Relaxed surfaces of V16C11Cd8 (R-3m)

Miller indices refer to the conventional cell with roughly a = 5.9 Å, c = 86.1 Å. A slab's termination, or an adsorbate's site, needn't be the most stable one. Unless it was free, the lattice is the bulk crystal's, which may come from another functional.

A (0001) slab with O added as an adsorbate (22 C, 16 Cd, 1 O and 32 V atoms), relaxed in r2SCAN with the first 62 atoms held:
71
Lattice="5.8973 0 0 -2.9487 5.1072 0 0 0 40.5978" pbc="T T F"
Cd 0 0 5.838
Cd -1.474 2.554 5.859
Cd 1.474 2.554 5.859
Cd 0 5.107 5.859
Cd 0 3.405 8.647
Cd 1.473 0.85 8.67
Cd 4.425 0.85 8.67
Cd 2.949 3.407 8.67
V -1.456 2.564 11.041
V 1.456 2.564 11.041
V 0 5.086 11.041
V 0 0 11.092
C 0 1.694 12.061
C 2.949 1.702 12.068
C -1.481 4.26 12.061
C 1.481 4.26 12.061
V 1.541 0.89 13.252
V 4.356 0.89 13.252
V 2.949 3.328 13.252
V 0 3.405 13.344
C 2.949 0.002 14.474
C 1.476 2.553 14.474
C 4.422 2.553 14.474
V 2.949 1.702 15.617
V 0 1.778 15.698
V -1.409 4.218 15.698
V 1.409 4.218 15.698
C 1.465 0.846 16.873
C 4.432 0.846 16.873
C 0 3.405 16.875
C 2.949 3.415 16.873
V 0 0 17.895
V 2.949 0.013 17.948
V 1.486 2.547 17.948
V 4.411 2.547 17.948
V 0 1.689 20.15
V 2.949 1.702 20.203
V -1.486 4.263 20.15
V 1.486 4.263 20.15
C 1.484 0.857 21.224
C 4.414 0.857 21.224
C 0 3.405 21.223
C 2.949 3.394 21.224
V -1.409 2.591 22.4
V 1.409 2.591 22.4
V 0 5.032 22.4
V 0 0 22.481
C 0 1.701 23.624
C -1.476 4.257 23.624
C 1.476 4.257 23.624
V 1.408 0.813 24.846
V 4.49 0.813 24.846
V 0 3.405 24.754
V 2.949 3.482 24.846
C 0 0 26.03
C 2.949 0.008 26.037
C 1.481 2.549 26.037
C 4.416 2.549 26.037
V 2.949 1.702 27.006
V 0 1.723 27.057
V -1.456 4.246 27.057
V 1.456 4.246 27.057
Cd 1.473 0.851 29.427
Cd 4.417 0.854 29.415
Cd 2.948 3.398 29.415
Cd -0.002 3.403 29.462
Cd 1.484 4.261 31.983
Cd -0.083 1.748 32.163
Cd -1.476 4.161 32.163
Cd 3.133 1.809 32.936
O 1.384 0.799 33.394

A (0001) slab with O added as an adsorbate (22 C, 16 Cd, 1 O and 32 V atoms), relaxed in r2SCAN with the first 62 atoms held:
71
Lattice="5.8973 0 0 -2.9487 5.1072 0 0 0 40.5978" pbc="T T F"
Cd 0 0 5.838
Cd -1.474 2.554 5.859
Cd 1.474 2.554 5.859
Cd 0 5.107 5.859
Cd 0 3.405 8.647
Cd 1.473 0.85 8.67
Cd 4.425 0.85 8.67
Cd 2.949 3.407 8.67
V -1.456 2.564 11.041
V 1.456 2.564 11.041
V 0 5.086 11.041
V 0 0 11.092
C 0 1.694 12.061
C 2.949 1.702 12.068
C -1.481 4.26 12.061
C 1.481 4.26 12.061
V 1.541 0.89 13.252
V 4.356 0.89 13.252
V 2.949 3.328 13.252
V 0 3.405 13.344
C 2.949 0.002 14.474
C 1.476 2.553 14.474
C 4.422 2.553 14.474
V 2.949 1.702 15.617
V 0 1.778 15.698
V -1.409 4.218 15.698
V 1.409 4.218 15.698
C 1.465 0.846 16.873
C 4.432 0.846 16.873
C 0 3.405 16.875
C 2.949 3.415 16.873
V 0 0 17.895
V 2.949 0.013 17.948
V 1.486 2.547 17.948
V 4.411 2.547 17.948
V 0 1.689 20.15
V 2.949 1.702 20.203
V -1.486 4.263 20.15
V 1.486 4.263 20.15
C 1.484 0.857 21.224
C 4.414 0.857 21.224
C 0 3.405 21.223
C 2.949 3.394 21.224
V -1.409 2.591 22.4
V 1.409 2.591 22.4
V 0 5.032 22.4
V 0 0 22.481
C 0 1.701 23.624
C -1.476 4.257 23.624
C 1.476 4.257 23.624
V 1.408 0.813 24.846
V 4.49 0.813 24.846
V 0 3.405 24.754
V 2.949 3.482 24.846
C 0 0 26.03
C 2.949 0.008 26.037
C 1.481 2.549 26.037
C 4.416 2.549 26.037
V 2.949 1.702 27.006
V 0 1.723 27.057
V -1.456 4.246 27.057
V 1.456 4.246 27.057
Cd 1.472 0.85 29.406
Cd -0.009 3.4 29.42
Cd 4.434 0.861 29.461
Cd 2.963 3.41 29.461
Cd 2.976 1.718 32.044
Cd 1.553 4.301 32.008
Cd 0.271 1.735 32.945
Cd -1.311 4.474 32.945
O 4.319 2.493 33.555

A (0001) slab (22 C, 16 Cd and 32 V atoms), relaxed in r2SCAN with the first 62 atoms held:
70
Lattice="5.8973 0 0 -2.9487 5.1072 0 0 0 40.5978" pbc="T T F"
Cd 0 0 5.838
Cd -1.474 2.554 5.859
Cd 1.474 2.554 5.859
Cd 0 5.107 5.859
Cd 0 3.405 8.647
Cd 1.473 0.85 8.67
Cd 4.425 0.85 8.67
Cd 2.949 3.407 8.67
V -1.456 2.564 11.041
V 1.456 2.564 11.041
V 0 5.086 11.041
V 0 0 11.092
C 0 1.694 12.061
C 2.949 1.702 12.068
C -1.481 4.26 12.061
C 1.481 4.26 12.061
V 1.541 0.89 13.252
V 4.356 0.89 13.252
V 2.949 3.328 13.252
V 0 3.405 13.344
C 2.949 0.002 14.474
C 1.476 2.553 14.474
C 4.422 2.553 14.474
V 2.949 1.702 15.617
V 0 1.778 15.698
V -1.409 4.218 15.698
V 1.409 4.218 15.698
C 1.465 0.846 16.873
C 4.432 0.846 16.873
C 0 3.405 16.875
C 2.949 3.415 16.873
V 0 0 17.895
V 2.949 0.013 17.948
V 1.486 2.547 17.948
V 4.411 2.547 17.948
V 0 1.689 20.15
V 2.949 1.702 20.203
V -1.486 4.263 20.15
V 1.486 4.263 20.15
C 1.484 0.857 21.224
C 4.414 0.857 21.224
C 0 3.405 21.223
C 2.949 3.394 21.224
V -1.409 2.591 22.4
V 1.409 2.591 22.4
V 0 5.032 22.4
V 0 0 22.481
C 0 1.701 23.624
C -1.476 4.257 23.624
C 1.476 4.257 23.624
V 1.408 0.813 24.846
V 4.49 0.813 24.846
V 0 3.405 24.754
V 2.949 3.482 24.846
C 0 0 26.03
C 2.949 0.008 26.037
C 1.481 2.549 26.037
C 4.416 2.549 26.037
V 2.949 1.702 27.006
V 0 1.723 27.057
V -1.456 4.246 27.057
V 1.456 4.246 27.057
Cd 1.477 0.853 29.421
Cd 4.424 0.853 29.423
Cd 0.003 3.406 29.44
Cd 2.951 3.405 29.423
Cd 0.015 1.713 32.188
Cd 2.965 1.712 32.218
Cd -1.458 4.264 32.188
Cd 1.489 4.264 32.205
